Relaxed structures: amorphous Co61B20Nb19

A learned potential made each cell by melting and quenching, and DFT then relaxed it at 0 K.

A cell of the glass, with its volume free (20 B, 61 Co and 19 Nb atoms), relaxed in r2SCAN:
100
Lattice="10.3228 0 0 0 10.3228 0 0 0 10.3228" pbc="T T T"
Co 7.138 7.545 0.432
Nb 2.951 7.653 0.444
Co 5.076 0.957 0.556
Co 7.964 5.158 0.619
Nb 8.957 9.808 0.683
Co 0.631 2.042 0.838
Co 4.688 5.092 0.781
B 4.448 2.849 1.029
Nb 2.205 3.982 1.044
Co 9.304 6.989 1.107
Co 1.428 10.053 1.237
Co 7.3 1.278 1.309
Co 1.229 6.283 1.49
Co 9.933 4.398 1.575
B 0.566 8.236 1.589
Co 5.271 7.303 1.933
Co 3.787 9.647 1.868
Co 2.95 1.512 2.157
Co 9.175 2.315 2.238
Nb 6.686 3.651 2.2
B 6.949 6.05 2.268
Nb 6.315 9.686 2.334
B 0.162 0.825 2.446
Co 7.853 7.773 2.684
B 8.651 0.426 2.819
Co 5.238 1.584 2.93
Co 3.993 3.612 2.863
Co 2 8.277 2.913
B 0.916 4.893 3.016
Co 9.975 9.172 3.112
B 4.057 8.213 3.226
Co 1.255 2.872 3.301
Nb 3.005 6.095 3.31
Co 9.931 6.443 3.351
Co 5.377 5.408 3.487
Co 7.49 1.674 3.841
Nb 1.789 0.144 4.121
Nb 9.2 3.856 4.19
Co 7.694 5.808 4.22
Co 4.304 9.982 4.154
Co 9.858 1.205 4.43
Co 7.978 9.582 4.358
Co 3.514 1.981 4.491
B 8.644 7.681 4.545
Nb 6.021 7.809 4.57
Co 5.92 3.339 4.794
Co 3.666 4.29 5.045
Co 1.078 5.018 5.017
Nb 0.741 7.732 5.145
Co 3.187 8.205 5.126
B 6.125 5.354 5.343
Nb 5.879 0.689 5.54
B 7.641 2.563 5.647
B 2.517 6.207 5.649
Nb 1.34 2.684 5.88
Co 4.476 6.37 5.983
Co 8.298 0.8 6.126
Co 9.176 6.37 6.134
Co 3.224 0.259 6.3
Co 7.73 4.372 6.331
B 9.944 4.423 6.38
Co 0.441 0.225 6.569
Co 4.218 2.493 6.604
B 1.975 9.088 6.61
Nb 8.083 8.714 6.734
Co 6.748 6.595 6.886
Co 9.454 2.607 7.048
Co 5.329 4.446 6.99
Co 2.832 4.715 7.144
Nb 4.933 8.618 7.205
Co 2.649 7.272 7.323
Co 0.777 5.716 7.48
B 6.844 0.262 7.598
Co 6.771 2.418 7.598
Co 0.309 8.234 7.586
Co 2.375 1.779 7.871
Co 9.06 4.729 8.237
Co 8.657 0.71 8.428
Nb 4.772 0.756 8.479
Co 4.53 6.335 8.507
Co 2.581 9.44 8.593
B 6.392 7.501 8.822
B 9.252 9.142 8.777
Co 1.063 3.444 8.894
B 1.449 7.117 8.867
Co 8.676 7.12 8.896
Nb 6.694 5.053 8.956
Nb 4.065 3.502 9.059
Nb 0.606 0.588 9.16
Co 7.114 9.394 9.179
Co 2.498 5.516 9.434
B 6.979 1.151 9.593
Co 0.106 5.587 9.835
Nb 8.848 2.779 9.866
Co 0.424 8.307 9.95
Co 4.976 8.798 9.963
Co 2.782 1.65 10.18
Co 6.242 2.973 10.177
B 5.339 6.814 10.258
B 3.417 10.095 10.316

A cell of the glass, with its volume free (20 B, 61 Co and 19 Nb atoms), relaxed in r2SCAN:
100
Lattice="10.2988 0 0 0 10.2988 0 0 0 10.2988" pbc="T T T"
Nb 9.368 6.142 0.235
Nb 7.87 2.434 0.323
Co 7.403 8.482 0.273
Nb 5.154 3.912 0.474
B 7.129 0.121 0.789
Co 1.57 6.788 0.794
Co 9.19 0.082 0.902
Co 9.957 3.561 0.88
Nb 1.52 9.51 0.886
Co 5.16 9.774 0.899
Co 7.558 4.817 1.159
B 6.083 1.28 1.526
Co 1.235 1.67 1.469
Co 3.924 6.101 1.529
B 7.256 6.897 1.482
Nb 2.267 4.178 1.631
Nb 3.731 1.473 1.713
Co 9.705 8.052 1.69
B 2.883 7.783 1.865
B 9.591 1.952 2.132
Co 5.46 7.903 2.129
B 9.523 4.837 2.265
Co 5.941 5.594 2.497
Co 6.102 2.929 2.558
Co 7.817 1.129 2.67
Co 3.561 9.337 2.742
Co 0.679 5.992 2.789
Co 8.346 3.49 2.913
Nb 7.761 8.814 2.939
Co 10.155 0.158 3.003
B 1.963 0.249 3.105
Co 0.485 3.367 3.128
Co 8.348 6.193 3.071
Co 1.298 8.317 3.131
Co 5.616 0.246 3.306
Co 4.197 4.157 3.343
B 4.802 2.177 3.825
Co 2.56 2.529 3.93
Nb 3.605 6.74 3.852
B 9.853 7.332 3.945
B 4.85 8.867 4.244
B 8.392 0.298 4.418
Co 6.157 7.033 4.426
Co 3.546 0.66 4.472
Co 2.081 4.763 4.484
Co 9.241 2.115 4.553
Nb 6.754 4.519 4.588
B 1.305 6.744 4.573
Nb 9.762 4.91 4.836
Co 6.768 1.699 4.927
Co 9.718 9.116 4.922
Co 0.929 0.88 4.99
B 0.985 2.975 5.087
Nb 2.287 8.912 5.291
Co 8.288 7.043 5.482
Co 4.51 2.7 5.694
Nb 6.833 9.283 5.679
Co 4.54 5.194 5.759
B 8.182 2.894 6.001
Co 4.598 7.918 6.096
Co 0.319 7.255 6.194
Co 4.578 0.043 6.322
Co 2.559 6.434 6.328
Co 2.571 3.677 6.516
Nb 8.997 0.635 6.743
Co 10.27 2.854 6.759
Co 8.437 4.698 6.817
B 9.183 8.492 6.793
Co 6.343 3.564 6.854
Co 0.661 9.508 7.113
Nb 2.23 1.189 7.155
Co 0.663 5.159 7.174
Nb 6.38 6.327 7.18
Co 6.423 1.146 7.325
Co 3.103 8.945 7.749
Co 7.564 8.491 7.879
Co 4.42 2.078 7.99
B 2.542 4.994 8.021
Co 9.09 6.553 7.974
Co 8.143 2.589 8.07
Co 4.598 4.432 8.148
Co 4.085 6.809 8.105
B 1.377 3.359 8.16
Nb 1.483 7.195 8.627
Nb 5.415 9.361 8.683
B 6.251 2.946 8.818
Co 9.581 4.147 8.83
B 1.567 9.741 8.848
Co 7.219 4.789 9.036
Co 7.835 0.335 9.125
B 7.513 6.986 9.196
Nb 9.632 8.893 9.24
Nb 0.312 1.54 9.332
Co 3.245 0.391 9.561
Co 2.849 2.785 9.677
Co 1.248 4.689 9.677
Co 3.358 5.512 9.799
Co 5.53 1.411 9.884
Co 5.762 6.547 10.215
Co 3.69 8.078 10.264

A cell of the glass, with its volume free (20 B, 61 Co and 19 Nb atoms), relaxed in r2SCAN:
100
Lattice="10.3163 0 0 0 10.3163 0 0 0 10.3163" pbc="T T T"
Nb 0.953 8.6 0.005
Co 4.407 6.26 0.078
Co 0.491 6.31 0.396
B 3.326 2.548 0.625
Co 8.294 5.865 0.671
Co 9.025 9.536 0.846
B 0.531 0.326 1.031
Co 4.492 0.773 0.998
Co 1.332 2.163 1.001
Co 9.956 3.958 1.015
B 9.463 7.531 1.435
Co 4.941 8.22 1.52
Nb 4.714 4.273 1.618
Co 6.655 10.032 1.644
Nb 8.903 1.792 1.688
Co 6.3 2.234 1.714
Co 7.381 7.807 1.727
Co 2.454 10.049 1.719
Nb 2.779 6.654 2.001
Co 2.282 4.072 2.169
Co 7.483 4.294 2.261
Co 0.368 5.626 2.515
Co 0.751 8.274 2.586
B 0.752 2.751 2.882
Co 5.965 6.272 2.897
Co 0.735 0.6 2.964
Co 8.591 6.276 2.958
Co 4.483 10.032 3.124
Nb 3.279 2.057 3.18
B 2.725 8.748 3.174
B 6.145 8.716 3.251
Nb 8.852 9.305 3.254
B 7.683 2.91 3.648
Nb 6.657 0.832 3.828
Co 9.551 3.855 3.791
Co 5.588 3.393 3.909
Co 3.958 5.246 3.896
Co 4.335 7.716 3.89
Co 9.072 1.495 4.23
Co 10.168 6.952 4.446
Nb 1.484 4.739 4.591
Co 7.458 7.707 4.552
Co 1.11 2.032 4.794
Co 2.058 7.649 4.778
Co 2.773 10.102 4.755
Nb 7.606 5.073 4.949
Co 0.504 9.547 4.898
Co 4.813 1.466 5.246
Co 5.599 9.319 5.253
Co 8.148 9.985 5.591
Co 7.18 2.568 5.678
Co 3.389 3.502 5.653
Co 5.601 6.853 5.701
B 2.812 1.588 5.822
B 3.885 8.306 5.782
B 9.929 0.674 5.871
Co 5.424 4.577 5.989
Co 3.399 6.142 6.075
Co 9.74 5.469 6.327
B 1.251 6.462 6.32
B 7.031 8.517 6.412
B 1.633 2.836 6.541
Nb 9.631 2.982 6.51
Nb 9.509 8.039 6.513
Co 3.835 0.11 6.861
Co 1.258 0.807 6.979
Co 6.425 0.448 7.061
Co 7.57 6.698 7.194
Co 1.676 4.662 7.288
Nb 2.176 8.6 7.325
Co 7.534 4.304 7.484
B 3.736 4.488 7.474
Co 8.9 0.755 7.598
Nb 5.356 2.639 7.648
B 7.564 2.241 7.704
Co 2.965 2.469 7.927
Nb 5.173 8.345 7.86
Co 5.541 5.568 8.111
Co 7.776 9.08 8.2
Co 0.808 6.817 8.296
Co 0.054 9.346 8.301
Co 3.268 6.316 8.355
Co 0.744 2.727 8.707
Nb 9.598 5.009 8.834
Co 4.659 0.398 8.939
B 7.443 5.89 9.001
Co 8.796 2.725 9.162
Nb 2.26 0.652 9.48
Co 4.253 4.022 9.453
Co 8.887 7.545 9.512
Nb 7.005 0.926 9.691
Co 10.016 0.873 9.676
Co 6.348 7.305 9.902
Co 3.57 8.566 9.903
Nb 2.002 4.425 9.979
B 2.375 6.826 9.967
B 4.999 2.314 10.119
Nb 6.922 3.873 10.071
B 5.566 9.372 10.189
B 7.344 8.988 10.267

A cell of the glass, with its volume free (20 B, 61 Co and 19 Nb atoms), relaxed in r2SCAN:
100
Lattice="10.3339 0 0 0 10.3339 0 0 0 10.3339" pbc="T T T"
Nb 4.691 0.496 0.032
Co 0.382 5.95 0.197
Co 8.128 1.801 0.272
Nb 0.173 1.733 0.359
Nb 3.967 3.487 0.482
B 2.165 5.219 0.547
B 7.943 8.442 0.694
Co 7.066 10.167 0.771
Nb 5.512 7.987 0.92
Co 2.499 1.608 1.17
Co 6.949 4.016 1.342
Co 7.673 6.52 1.301
Nb 2.421 7.654 1.316
Co 0.862 9.899 1.438
Co 9.753 7.942 1.471
Co 6.09 1.857 1.671
Co 1.03 3.855 1.723
B 2.902 10.008 1.72
Co 5.383 5.643 1.756
Co 9.101 0.326 2.106
B 5.767 10.073 2.224
Co 3.094 5.25 2.369
Co 9.162 4.937 2.45
Co 0.837 6.239 2.558
B 2.776 3.179 2.678
Nb 8.477 2.623 2.785
Co 4.924 3.543 2.752
Co 4.279 8.87 2.812
Co 7.698 8.918 2.751
B 7.127 5.36 2.904
B 4.22 6.88 2.912
B 7.056 0.671 2.991
Nb 4.104 1.129 3.187
Nb 0.947 1.653 3.323
Co 8.854 6.976 3.429
Co 6.327 7.178 3.492
Co 2.143 9.702 3.584
Nb 10.321 8.905 3.775
B 9.941 3.894 4.152
Co 1.613 4.364 4.184
B 10.301 5.714 4.275
Co 5.997 9.726 4.313
Co 6.301 2.34 4.359
Nb 4.932 5.235 4.502
B 4.653 7.689 4.492
Nb 2.352 6.945 4.55
Co 3.335 2.909 4.656
Nb 8.324 0.503 4.983
Nb 7.961 5.538 5.163
Co 7.853 8.275 5.175
Co 3.772 9.406 5.167
Co 8.466 2.991 5.413
Co 2.266 0.879 5.516
Co 0.318 2.369 5.641
B 6.142 7.25 5.648
Co 4.877 1.014 5.779
Co 10.147 7.041 5.86
B 6.712 3.786 6.008
Co 10.191 4.627 6.046
B 9.571 8.962 5.963
Co 1.583 8.844 6.15
Co 4.795 3.408 6.306
Co 0.154 0.306 6.447
Co 4.234 7.549 6.501
Co 2.074 3.607 6.579
Co 3.327 5.447 6.558
B 3.417 2.021 6.727
B 1.337 5.632 6.831
Co 5.993 9.333 6.796
Co 6.845 1.918 6.907
Co 5.892 5.571 6.862
Co 7.875 7.057 7.34
Co 8.186 9.801 7.304
Co 8.141 4.323 7.63
Nb 3.514 10.046 7.6
B 6.177 3.745 7.753
B 5.88 7.416 7.753
Co 9.923 8.401 7.846
Nb 9.098 1.764 8.059
Co 10.052 5.974 8.09
Co 0.196 3.633 8.217
B 4.373 6.328 8.244
Co 4.823 1.867 8.255
Nb 2.125 7.425 8.287
Co 4.359 4.265 8.47
Co 0.884 10.223 8.537
Nb 2.161 2.078 8.654
Co 2.144 4.975 8.773
Co 6.877 0.61 8.883
Co 4.527 8.251 8.981
Co 6.979 8.602 9.118
Nb 6.405 5.642 9.442
Co 6.486 2.984 9.517
Co 8.807 7.173 9.64
Co 0.598 8.323 9.94
Co 9.092 9.855 9.866
Co 2.519 9.792 10.045
B 1.102 3.921 10.074
Nb 8.973 4.214 10.18
Co 3.847 6.122 10.22
